Relaxed structures: Cmcm BaPd(010) on F-43m BP(110)

3 cells of BaPd(010) on 4 of BP(110), with [001] along [001]; the film is strained by −1.8% and −2.9% in the plane and +3.4% along its normal. The learned potential PET-MAD placed the film on the substrate, for up to three pairs of terminations. DFT then relaxed up to 6 Å on each side of the interface, with the rest of the substrate held and the rest of the film rigid, and the same atoms of each slab alone.

The interface (56 B, 12 Ba, 56 P and 12 Pd atoms), relaxed in r2SCAN+rVV10:
136
Lattice="0 4.527 0 -12.8041 0 0 0 0 46.08" pbc="T T F"
P -9.603 1.087 6.733
P -6.402 1.087 6.733
P -3.201 1.087 6.733
P 0 1.087 6.733
B -11.203 2.029 7.204
B -8.002 2.029 7.204
B -4.801 2.029 7.204
B -1.599 2.029 7.204
B -9.603 0.004 8.452
B -6.402 0.004 8.452
B -3.201 0.004 8.452
B 0 0.004 8.452
P -11.204 3.427 8.474
P -8.002 3.427 8.474
P -4.801 3.427 8.474
P -1.6 3.427 8.474
P -9.602 1.128 10.072
P -6.401 1.128 10.072
P -3.2 1.128 10.072
P 0.001 1.128 10.072
B -11.203 2.262 10.085
B -8.002 2.262 10.085
B -4.801 2.262 10.085
B -1.599 2.262 10.085
B -9.603 0 11.678
B -6.402 0 11.678
B -3.201 0 11.678
B 0 0 11.678
P -11.204 3.395 11.678
P -8.003 3.395 11.678
P -4.802 3.395 11.678
P -1.601 3.395 11.678
P -9.603 1.132 13.279
P -6.402 1.132 13.279
P -3.201 1.132 13.279
P 0 1.132 13.279
B -11.204 2.264 13.279
B -8.003 2.264 13.279
B -4.802 2.264 13.279
B -1.601 2.264 13.279
B -9.603 0 14.879
B -6.402 0 14.879
B -3.201 0 14.879
B 0 0 14.879
P -11.204 3.395 14.879
P -8.003 3.395 14.879
P -4.802 3.395 14.879
P -1.601 3.395 14.879
P -9.603 1.132 16.48
P -6.402 1.132 16.48
P -3.201 1.132 16.48
P 0 1.132 16.48
B -11.204 2.264 16.48
B -8.003 2.264 16.48
B -4.802 2.264 16.48
B -1.601 2.264 16.48
B -9.603 0 18.08
B -6.402 0 18.08
B -3.201 0 18.08
B 0 0 18.08
P -11.204 3.395 18.08
P -8.003 3.395 18.08
P -4.802 3.395 18.08
P -1.601 3.395 18.08
P -9.603 1.132 19.681
P -6.402 1.132 19.681
P -3.201 1.132 19.681
P 0 1.132 19.681
B -11.204 2.264 19.681
B -8.003 2.264 19.681
B -4.802 2.264 19.681
B -1.601 2.264 19.681
B -9.603 0 21.281
B -6.402 0 21.281
B -3.201 0 21.281
B 0 0 21.281
P -11.204 3.395 21.281
P -8.003 3.395 21.281
P -4.802 3.395 21.281
P -1.601 3.395 21.281
P -12.8 1.132 22.883
P -9.601 1.128 22.881
P -6.404 1.131 22.883
P -3.201 1.133 22.886
B -11.2 2.26 22.893
B -8.003 2.261 22.894
B -4.803 2.264 22.88
B -1.599 2.263 22.879
B -3.199 0.001 24.483
P -11.197 3.383 24.52
P -8.008 3.383 24.521
P -4.801 3.395 24.487
P -1.599 3.394 24.487
B -12.796 4.515 24.471
B -9.602 4.515 24.467
B -6.408 4.514 24.471
P -12.802 1.132 26.09
P -9.603 1.091 26.104
P -6.403 1.132 26.09
P -3.2 1.135 26.108
B -11.193 2.23 26.14
B -8.013 2.229 26.14
B -4.804 2.251 26.065
B -1.597 2.251 26.064
B -9.603 4.192 27.357
B -6.383 4.291 27.397
B -0.019 4.291 27.397
B -3.201 4.426 27.555
P -4.763 3.361 27.746
P -1.639 3.361 27.746
P -11.249 3.366 27.902
P -7.957 3.366 27.902
Ba -9.602 1.098 29.831
Ba -5.202 1.103 29.953
Ba -1.2 1.103 29.952
Pd -11.665 3.327 30.426
Pd -7.539 3.327 30.427
Pd -3.201 3.374 31.25
Pd -11.726 1.054 32.203
Pd -7.478 1.055 32.205
Pd -3.204 1.107 32.712
Ba -9.601 3.341 33.161
Ba -5.452 3.345 33.35
Ba -0.949 3.345 33.345
Ba -11.726 1.078 35.942
Ba -7.458 1.078 35.942
Ba -3.19 1.078 35.942
Pd -9.586 3.345 36.792
Pd -5.319 3.345 36.792
Pd -1.05 3.345 36.792
Pd -9.594 1.084 38.381
Pd -5.326 1.084 38.381
Pd -1.058 1.084 38.381
Ba -11.724 3.346 39.355
Ba -7.456 3.346 39.355
Ba -3.188 3.346 39.355

The strained slab of Cmcm BaPd(010) alone (12 Ba and 12 Pd atoms), relaxed in r2SCAN+rVV10:
24
Lattice="0 4.527 0 -12.8041 0 0 0 0 23.04" pbc="T T F"
Ba -9.602 1.157 6.774
Ba -5.334 1.152 6.776
Ba -1.065 1.153 6.776
Pd -11.743 3.417 7.751
Pd -7.471 3.417 7.752
Pd -3.205 3.418 7.752
Pd -11.736 1.155 9.349
Pd -7.466 1.155 9.349
Pd -3.198 1.155 9.35
Ba -9.602 3.42 10.181
Ba -5.332 3.418 10.185
Ba -1.067 3.418 10.185
Ba -11.736 1.151 12.852
Ba -7.468 1.151 12.852
Ba -3.2 1.151 12.852
Pd -9.597 3.418 13.703
Pd -5.329 3.418 13.703
Pd -1.061 3.418 13.703
Pd -9.604 1.157 15.291
Pd -5.336 1.157 15.291
Pd -1.068 1.157 15.291
Ba -11.734 3.419 16.265
Ba -7.466 3.419 16.265
Ba -3.198 3.419 16.265
